Relaxed structures from a DFT study of Cr(CO)6 adsorbed on hydroxylated α-Al2O3(0001), with 15.3 bridging OH per nm²

They can include metastable forms and reference structures, such as a clean host or a free molecule. Learned potentials proposed many of the starting structures, and made any amorphous part.

The free adsorbate (6 C, 1 Cr and 6 O atoms), relaxed in r2SCAN+rVV10:
13
pbc="F F F"
Cr 0 0 0
C 1.67 0.555 -0.702
O 2.677 0.889 -1.124
C -0.833 0.428 -1.647
O -1.335 0.686 -2.64
C -1.671 -0.554 0.702
O -2.678 -0.886 1.125
C -0.326 1.76 0.622
O -0.524 2.82 0.996
C 0.323 -1.761 -0.621
O 0.519 -2.822 -0.994
C 0.836 -0.428 1.646
O 1.341 -0.687 2.636

A slab (49 Al, 6 C, 1 Cr, 21 H and 90 O atoms), relaxed in r2SCAN+rVV10 with the first 35 atoms held:
167
Lattice="12.5758 0 0 -6.2879 10.891 0 0 0 28" pbc="T T F"
Al 0.001 0 5
Al 8.085 1.556 5
Al 3.594 3.112 5
Al -0.897 4.668 5
Al 7.187 6.224 5
Al 2.696 7.78 5
Al -1.796 9.335 5
O 11.002 0.59 5.137
O 1.299 1.069 5.137
O 3.871 1.453 5.137
O 6.511 2.146 5.137
O 9.383 2.625 5.137
O -0.621 3.009 5.137
O 2.019 3.702 5.137
O 4.892 4.181 5.137
O 7.464 4.565 5.137
O -2.472 5.258 5.137
O 0.401 5.737 5.137
O 2.972 6.121 5.137
O 5.612 6.814 5.137
O -4.091 7.293 5.137
O -1.519 7.677 5.137
O 1.121 8.369 5.137
O 3.994 8.848 5.137
O 6.565 9.233 5.137
O -3.37 9.925 5.137
O -0.498 10.404 5.137
O 2.074 10.789 5.137
Al 5.391 1.038 6.002
Al 0.899 2.594 6.002
Al 8.984 4.149 6.002
Al 4.492 5.705 6.002
Al 0.001 7.261 6.002
Al -4.49 8.817 6.002
Al 3.594 10.373 6.002
Al 2.696 0.519 6.28
Al 10.78 2.075 6.281
Al 6.289 3.631 6.281
Al 1.797 5.187 6.281
Al -2.694 6.742 6.281
Al 5.39 8.299 6.281
Al 0.899 9.854 6.281
O 4.275 0.066 7.28
O 6.789 0.559 7.278
O 9.598 0.933 7.28
O -0.216 1.621 7.281
O 2.297 2.115 7.277
O 5.106 2.489 7.279
O 7.868 3.177 7.281
O 10.381 3.671 7.279
O 0.614 4.045 7.279
O 3.377 4.733 7.28
O 5.89 5.227 7.278
O 8.7 5.6 7.279
O -1.115 6.288 7.281
O 1.399 6.782 7.279
O 4.208 7.156 7.279
O 6.97 7.845 7.28
O -3.092 8.338 7.278
O -0.284 8.712 7.279
O 2.478 9.4 7.281
O 4.992 9.894 7.279
O -4.775 10.268 7.279
Al -1.795 9.335 8.149
Al 8.086 1.555 8.152
Al 3.594 3.11 8.15
Al -0.897 4.666 8.153
Al 7.187 6.222 8.15
Al 2.696 7.778 8.152
Al -6.287 10.89 8.151
Al 5.387 1.039 8.611
Al 0.895 2.594 8.611
Al 8.98 4.15 8.612
Al 4.489 5.705 8.611
Al -0.003 7.262 8.611
Al -4.494 8.818 8.611
Al 3.59 10.373 8.612
O 8.359 0.12 9.465
O 11.185 0.478 9.469
O 1.112 0.965 9.466
O 3.869 1.676 9.464
O 6.694 2.034 9.468
O 9.196 2.521 9.467
O -0.625 3.232 9.462
O 2.204 3.589 9.465
O 4.706 4.076 9.466
O 7.461 4.788 9.463
O -2.289 5.146 9.473
O 0.211 5.633 9.467
O 2.97 6.344 9.463
O 5.795 6.701 9.467
O 8.297 7.187 9.463
O -1.521 7.899 9.465
O 1.303 8.256 9.47
O 3.806 8.744 9.467
O 6.563 9.456 9.464
O -3.187 9.815 9.466
O -0.685 10.3 9.464
Al 2.696 0.517 10.386
Al 10.78 2.075 10.385
Al 6.289 3.629 10.387
Al 1.797 5.184 10.384
Al -2.697 6.74 10.388
Al 5.39 8.297 10.386
Al 0.899 9.851 10.387
Al 12.553 0.02 10.722
Al 8.062 1.575 10.724
Al 3.571 3.132 10.721
Al -0.919 4.69 10.727
Al 7.163 6.243 10.72
Al 2.671 7.798 10.725
Al -1.818 9.355 10.718
O 6.936 0.443 11.61
H 4.822 0.599 11.65
O 9.604 1.1 11.568
O -0.422 1.542 11.629
O 2.448 1.999 11.611
H 0.332 2.157 11.643
O 5.112 2.655 11.568
O 7.661 3.097 11.63
O -2.04 3.555 11.617
O 0.625 4.207 11.557
O 3.17 4.653 11.627
O 6.039 5.11 11.61
H 3.924 5.268 11.648
O 8.703 5.769 11.568
O -1.319 6.212 11.642
O 1.549 6.665 11.612
O 4.215 7.322 11.568
O 6.763 7.764 11.627
O -2.952 8.226 11.597
H 7.518 8.377 11.649
O -0.281 8.882 11.573
O 2.27 9.319 11.631
O 5.142 9.778 11.612
O -4.77 10.436 11.569
O -2.219 10.875 11.63
H 8.413 3.714 11.653
H -0.565 6.827 11.651
H 3.022 9.935 11.652
H 7.318 0.163 12.445
H 2.852 1.712 12.434
H -1.63 3.256 12.432
H 6.439 4.827 12.436
H 1.946 6.355 12.429
H -2.579 7.938 12.432
H 5.546 9.487 12.433
H 9.769 1.36 12.473
H 5.28 2.916 12.473
H 0.816 4.435 12.466
H 8.848 6.045 12.472
H 4.385 7.58 12.473
H -0.122 9.207 12.458
H -4.607 10.708 12.472
O 0.85 5.395 14.431
O -3.267 6.875 14.476
O 0.075 9.657 14.606
C 0.214 6.093 15.074
C -2.323 7.008 15.108
C -0.254 8.736 15.199
Cr -0.798 7.226 16.202
C -1.343 5.716 17.211
C 0.715 7.43 17.327
C -1.794 8.36 17.349
O -1.673 4.805 17.814
O 1.625 7.551 18.006
O -2.393 9.045 18.038

A slab (49 Al, 6 C, 1 Cr, 21 H and 90 O atoms), relaxed in r2SCAN+rVV10 with the first 35 atoms held:
167
Lattice="12.5758 0 0 -6.2879 10.891 0 0 0 28" pbc="T T F"
Al 0.001 0 5
Al 8.085 1.556 5
Al 3.594 3.112 5
Al -0.897 4.668 5
Al 7.187 6.224 5
Al 2.696 7.78 5
Al -1.796 9.335 5
O 11.002 0.59 5.137
O 1.299 1.069 5.137
O 3.871 1.453 5.137
O 6.511 2.146 5.137
O 9.383 2.625 5.137
O -0.621 3.009 5.137
O 2.019 3.702 5.137
O 4.892 4.181 5.137
O 7.464 4.565 5.137
O -2.472 5.258 5.137
O 0.401 5.737 5.137
O 2.972 6.121 5.137
O 5.612 6.814 5.137
O -4.091 7.293 5.137
O -1.519 7.677 5.137
O 1.121 8.369 5.137
O 3.994 8.848 5.137
O 6.565 9.233 5.137
O -3.37 9.925 5.137
O -0.498 10.404 5.137
O 2.074 10.789 5.137
Al 5.391 1.038 6.002
Al 0.899 2.594 6.002
Al 8.984 4.149 6.002
Al 4.492 5.705 6.002
Al 0.001 7.261 6.002
Al -4.49 8.817 6.002
Al 3.594 10.373 6.002
Al 2.696 0.519 6.281
Al 10.78 2.075 6.281
Al 6.289 3.631 6.281
Al 1.797 5.187 6.281
Al -2.694 6.743 6.281
Al 5.39 8.299 6.281
Al 0.898 9.854 6.28
O 4.275 0.065 7.28
O 6.789 0.559 7.277
O 9.598 0.933 7.279
O -0.216 1.621 7.281
O 2.297 2.116 7.279
O 5.107 2.489 7.279
O 7.869 3.177 7.28
O 10.382 3.671 7.279
O 0.615 4.045 7.279
O 3.377 4.733 7.281
O 5.89 5.227 7.278
O 8.7 5.601 7.279
O -1.114 6.289 7.281
O 1.399 6.782 7.278
O 4.208 7.156 7.279
O 6.97 7.844 7.281
O -3.093 8.338 7.278
O -0.284 8.712 7.279
O 2.479 9.401 7.279
O 4.992 9.895 7.278
O -4.775 10.268 7.279
Al 2.695 7.778 8.149
Al 8.086 1.554 8.15
Al 3.594 3.11 8.151
Al -0.896 4.666 8.151
Al 7.188 6.222 8.151
Al -1.796 9.333 8.151
Al -6.286 10.89 8.152
Al 5.387 1.037 8.611
Al 0.896 2.594 8.613
Al 8.981 4.15 8.611
Al 4.488 5.706 8.611
Al -0.003 7.261 8.612
Al -4.494 8.817 8.612
Al 3.591 10.373 8.611
O 8.36 0.12 9.463
O 11.185 0.477 9.469
O 1.111 0.964 9.466
O 3.867 1.677 9.461
O 6.696 2.033 9.465
O 9.197 2.52 9.467
O -0.622 3.232 9.465
O 2.202 3.591 9.471
O 4.704 4.077 9.466
O 7.461 4.787 9.46
O -2.289 5.145 9.468
O 0.214 5.632 9.467
O 2.97 6.342 9.464
O 5.794 6.7 9.47
O 8.297 7.187 9.467
O -1.522 7.899 9.464
O 1.304 8.258 9.465
O 3.806 8.744 9.464
O 6.563 9.455 9.464
O -3.187 9.812 9.468
O -0.685 10.299 9.466
Al 2.696 0.517 10.388
Al 10.781 2.073 10.387
Al 6.289 3.629 10.378
Al 1.797 5.185 10.392
Al -2.696 6.74 10.389
Al 5.39 8.297 10.387
Al 0.899 9.852 10.385
Al 12.554 0.02 10.723
Al 8.063 1.574 10.721
Al 3.571 3.13 10.723
Al -0.921 4.688 10.722
Al 7.162 6.243 10.723
Al 2.671 7.798 10.718
Al -1.82 9.354 10.723
O 6.94 0.442 11.613
O 9.604 1.099 11.568
O -0.423 1.542 11.63
O 2.446 1.997 11.605
O 5.119 2.647 11.553
O 7.661 3.095 11.629
O -2.046 3.555 11.611
O 0.619 4.213 11.574
O 3.174 4.648 11.641
O 6.046 5.104 11.616
O 8.704 5.765 11.565
O -1.321 6.209 11.63
O 1.546 6.667 11.603
H -0.569 6.825 11.647
O 4.213 7.323 11.565
O 6.762 7.764 11.631
O -2.945 8.222 11.609
O -0.277 8.878 11.567
O 2.272 9.319 11.627
O 5.142 9.778 11.612
H 3.026 9.933 11.648
O -4.769 10.434 11.569
O -2.221 10.874 11.627
H 4.818 0.6 11.652
H 0.332 2.155 11.651
H 8.417 3.707 11.651
H 3.923 5.268 11.655
H 7.518 8.376 11.651
H 7.348 0.147 12.431
H 2.833 1.721 12.439
H -1.646 3.269 12.435
H 6.497 4.797 12.405
H 1.93 6.416 12.446
H -2.555 7.934 12.438
H 5.546 9.488 12.433
H 9.772 1.359 12.473
H 5.308 2.877 12.46
H 0.775 4.499 12.474
H 8.865 5.999 12.479
H 4.351 7.607 12.468
H -0.111 9.139 12.472
H -4.596 10.697 12.473
O 3.785 2.216 14.444
O 3.14 6.535 14.378
O 7.21 4.979 14.561
C 3.718 5.786 15.017
C 4.114 3.119 15.061
C 6.237 4.823 15.139
Cr 4.648 4.579 16.142
C 3.074 4.358 17.174
C 5.566 3.374 17.281
C 5.158 6.026 17.255
O 2.125 4.227 17.795
O 5.464 6.897 17.926
O 6.118 2.646 17.965

A slab (49 Al, 6 C, 1 Cr, 21 H and 90 O atoms), relaxed in r2SCAN+rVV10 with the first 35 atoms held:
167
Lattice="12.5758 0 0 -6.2879 10.891 0 0 0 28" pbc="T T F"
Al 0.001 0 5
Al 8.085 1.556 5
Al 3.594 3.112 5
Al -0.897 4.668 5
Al 7.187 6.224 5
Al 2.696 7.78 5
Al -1.796 9.335 5
O 11.002 0.59 5.137
O 1.299 1.069 5.137
O 3.871 1.453 5.137
O 6.511 2.146 5.137
O 9.383 2.625 5.137
O -0.621 3.009 5.137
O 2.019 3.702 5.137
O 4.892 4.181 5.137
O 7.464 4.565 5.137
O -2.472 5.258 5.137
O 0.401 5.737 5.137
O 2.972 6.121 5.137
O 5.612 6.814 5.137
O -4.091 7.293 5.137
O -1.519 7.677 5.137
O 1.121 8.369 5.137
O 3.994 8.848 5.137
O 6.565 9.233 5.137
O -3.37 9.925 5.137
O -0.498 10.404 5.137
O 2.074 10.789 5.137
Al 5.391 1.038 6.002
Al 0.899 2.594 6.002
Al 8.984 4.149 6.002
Al 4.492 5.705 6.002
Al 0.001 7.261 6.002
Al -4.49 8.817 6.002
Al 3.594 10.373 6.002
Al 2.696 0.519 6.282
Al 10.78 2.075 6.282
Al 6.289 3.631 6.282
Al 1.797 5.187 6.282
Al -2.695 6.743 6.282
Al 5.39 8.299 6.282
Al 0.899 9.854 6.282
O 4.275 0.066 7.281
O 6.789 0.558 7.278
O 9.598 0.933 7.279
O -0.217 1.621 7.281
O 2.297 2.116 7.28
O 5.106 2.489 7.279
O 7.868 3.177 7.28
O 10.382 3.671 7.278
O 0.615 4.045 7.28
O 3.375 4.733 7.282
O 5.89 5.227 7.279
O 8.699 5.601 7.279
O -1.115 6.289 7.28
O 1.399 6.782 7.279
O 4.207 7.156 7.28
O 6.969 7.845 7.281
O -3.093 8.338 7.279
O -0.284 8.712 7.279
O 2.479 9.401 7.281
O 4.992 9.894 7.279
O -4.775 10.268 7.28
Al -0.897 4.667 8.149
Al 0.001 -0.001 8.152
Al 8.085 1.554 8.15
Al 3.595 3.11 8.153
Al 7.187 6.222 8.152
Al 2.695 7.778 8.151
Al -1.796 9.334 8.151
Al 5.387 1.038 8.611
Al 0.896 2.595 8.612
Al 8.979 4.15 8.611
Al 4.487 5.706 8.613
Al -0.003 7.262 8.612
Al -4.495 8.817 8.612
Al 3.591 10.373 8.612
O 8.36 0.12 9.464
O 11.186 0.478 9.47
O 1.111 0.966 9.467
O 3.868 1.677 9.462
O 6.696 2.033 9.465
O 9.197 2.52 9.465
O -0.623 3.232 9.464
O 2.2 3.589 9.476
O 4.702 4.077 9.467
O 7.46 4.788 9.463
O -2.29 5.146 9.466
O 0.212 5.633 9.463
O 2.969 6.343 9.467
O 5.795 6.702 9.469
O 8.297 7.188 9.467
O -1.522 7.9 9.464
O 1.304 8.258 9.466
O 3.806 8.744 9.467
O 6.563 9.456 9.465
O -3.188 9.813 9.469
O -0.685 10.3 9.467
Al 2.693 0.519 10.384
Al 10.78 2.073 10.387
Al 6.289 3.629 10.385
Al 1.794 5.184 10.393
Al -2.696 6.741 10.387
Al 5.391 8.297 10.388
Al 0.899 9.852 10.386
Al 12.555 0.021 10.724
Al 8.062 1.576 10.721
Al 3.574 3.133 10.727
Al -0.924 4.687 10.716
Al 7.162 6.242 10.724
Al 2.672 7.799 10.721
Al -1.82 9.355 10.723
O 6.939 0.443 11.611
H 4.829 0.599 11.639
O 9.603 1.098 11.568
O -0.424 1.543 11.632
O 2.455 1.998 11.619
O 5.118 2.65 11.559
O 7.66 3.096 11.627
O -2.048 3.555 11.608
O 0.612 4.217 11.577
O 3.17 4.651 11.641
O 6.035 5.11 11.604
O 8.704 5.766 11.568
O -1.323 6.208 11.627
O 1.542 6.669 11.603
H -0.569 6.822 11.648
O 4.212 7.324 11.572
O 6.762 7.764 11.631
O -2.944 8.222 11.611
O -0.279 8.879 11.567
O 2.271 9.319 11.63
O 5.143 9.778 11.613
H 3.024 9.934 11.65
O -4.768 10.44 11.571
O -2.216 10.879 11.63
H 0.327 2.159 11.66
H 8.411 3.713 11.651
H 3.923 5.267 11.656
H 7.515 8.379 11.654
H 7.342 0.154 12.433
H 2.888 1.665 12.409
H -1.644 3.271 12.431
H 6.402 4.829 12.445
H 1.91 6.399 12.448
H -2.547 7.935 12.436
H 5.548 9.494 12.436
H 9.77 1.363 12.472
H 5.317 2.899 12.461
H 0.731 4.559 12.462
H 8.873 6.023 12.473
H 4.374 7.602 12.473
H -0.111 9.139 12.473
H -4.618 10.715 12.476
O 1.82 0.901 14.55
O 5.185 3.712 14.492
O 1.153 5.225 14.466
C 4.242 3.545 15.115
C 1.743 4.482 15.104
C 2.157 1.812 15.151
Cr 2.714 3.289 16.2
C 3.706 2.105 17.3
C 1.185 3.06 17.299
C 3.262 4.746 17.279
O 3.592 5.625 17.928
O 4.309 1.394 17.957
O 0.262 2.928 17.957

A slab (49 Al, 6 C, 1 Cr, 21 H and 90 O atoms), relaxed in r2SCAN+rVV10 with the first 35 atoms held:
167
Lattice="12.5758 0 0 -6.2879 10.891 0 0 0 28" pbc="T T F"
Al 0.001 0 5
Al 8.085 1.556 5
Al 3.594 3.112 5
Al -0.897 4.668 5
Al 7.187 6.224 5
Al 2.696 7.78 5
Al -1.796 9.335 5
O 11.002 0.59 5.137
O 1.299 1.069 5.137
O 3.871 1.453 5.137
O 6.511 2.146 5.137
O 9.383 2.625 5.137
O -0.621 3.009 5.137
O 2.019 3.702 5.137
O 4.892 4.181 5.137
O 7.464 4.565 5.137
O -2.472 5.258 5.137
O 0.401 5.737 5.137
O 2.972 6.121 5.137
O 5.612 6.814 5.137
O -4.091 7.293 5.137
O -1.519 7.677 5.137
O 1.121 8.369 5.137
O 3.994 8.848 5.137
O 6.565 9.233 5.137
O -3.37 9.925 5.137
O -0.498 10.404 5.137
O 2.074 10.789 5.137
Al 5.391 1.038 6.002
Al 0.899 2.594 6.002
Al 8.984 4.149 6.002
Al 4.492 5.705 6.002
Al 0.001 7.261 6.002
Al -4.49 8.817 6.002
Al 3.594 10.373 6.002
Al 2.696 0.519 6.281
Al 10.78 2.075 6.281
Al 6.289 3.631 6.281
Al 1.797 5.187 6.281
Al -2.694 6.743 6.281
Al 5.391 8.299 6.281
Al 0.899 9.854 6.281
O 4.275 0.066 7.281
O 6.789 0.559 7.278
O 9.598 0.933 7.279
O -0.216 1.621 7.281
O 2.298 2.115 7.279
O 5.106 2.489 7.279
O 7.869 3.177 7.281
O 10.382 3.67 7.277
O 0.615 4.045 7.279
O 3.377 4.733 7.281
O 5.89 5.228 7.279
O 8.7 5.601 7.279
O -1.114 6.289 7.28
O 1.399 6.783 7.278
O 4.209 7.156 7.28
O 6.969 7.845 7.282
O -3.093 8.338 7.278
O -0.283 8.713 7.279
O 2.479 9.401 7.28
O 4.993 9.894 7.278
O -4.775 10.268 7.28
Al 2.697 7.779 8.15
Al 0.001 -0.001 8.151
Al 8.086 1.554 8.151
Al 3.595 3.111 8.152
Al -0.897 4.666 8.15
Al 7.188 6.222 8.152
Al -1.795 9.334 8.151
Al 5.387 1.038 8.612
Al 0.897 2.594 8.612
Al 8.981 4.15 8.611
Al 4.489 5.707 8.612
Al -0.002 7.262 8.611
Al -4.494 8.818 8.612
Al 3.591 10.373 8.612
O 8.36 0.121 9.464
O 11.186 0.479 9.467
O 1.113 0.964 9.468
O 3.869 1.677 9.464
O 6.694 2.034 9.468
O 9.197 2.521 9.467
O -0.622 3.232 9.464
O 2.203 3.589 9.47
O 4.704 4.077 9.466
O 7.462 4.788 9.461
O -2.286 5.145 9.464
O 0.215 5.632 9.466
O 2.971 6.344 9.464
O 5.795 6.701 9.475
O 8.297 7.188 9.466
O -1.521 7.9 9.462
O 1.304 8.258 9.467
O 3.807 8.744 9.464
O 6.564 9.455 9.467
O -3.187 9.814 9.468
O -0.685 10.3 9.467
Al 2.697 0.518 10.388
Al 10.781 2.073 10.386
Al 6.288 3.63 10.382
Al 1.798 5.185 10.387
Al -2.693 6.74 10.382
Al 5.389 8.296 10.392
Al 0.899 9.853 10.387
Al 12.554 0.019 10.722
Al 8.062 1.577 10.723
Al 3.573 3.133 10.725
Al -0.919 4.688 10.721
Al 7.168 6.244 10.726
Al 2.671 7.799 10.718
Al -1.82 9.354 10.724
O 6.938 0.444 11.611
O 9.603 1.101 11.568
O -0.423 1.54 11.63
O 2.45 1.999 11.614
O 5.114 2.66 11.569
O 7.665 3.101 11.629
O -2.042 3.554 11.612
H 8.421 3.713 11.64
O 0.621 4.211 11.569
O 3.171 4.654 11.632
O 6.047 5.11 11.614
O 8.712 5.759 11.558
O -1.323 6.208 11.626
O 1.548 6.667 11.61
O 4.209 7.327 11.575
O 6.766 7.762 11.642
O -2.947 8.221 11.603
O -0.277 8.877 11.567
O 2.272 9.32 11.628
O 5.135 9.78 11.603
H 3.025 9.935 11.647
O -4.77 10.436 11.572
O -2.219 10.876 11.63
H 4.823 0.599 11.651
H 0.331 2.155 11.65
H 3.923 5.27 11.657
H -0.573 6.826 11.652
H 7.518 8.38 11.654
H 7.335 0.157 12.436
H 2.856 1.713 12.435
H -1.636 3.264 12.432
H 6.469 4.777 12.409
H 1.952 6.381 12.432
H -2.579 7.939 12.443
H 9.77 1.363 12.473
H 5.278 2.924 12.475
H 0.786 4.479 12.472
H 8.921 6.009 12.457
H 4.341 7.649 12.466
H -0.111 9.132 12.474
H 5.495 9.511 12.45
H -4.608 10.714 12.473
O -3.564 6.901 14.459
O 4.919 8.308 14.468
O 5.695 4.026 14.557
C 8.077 6.717 15.091
C 5.547 7.591 15.101
C 6.024 4.941 15.157
Cr 6.567 6.433 16.192
C 7.588 5.265 17.283
C 5.067 6.181 17.325
C 7.101 7.91 17.252
O 8.199 4.554 17.934
O 7.422 8.803 17.887
O 4.165 6.034 18.009
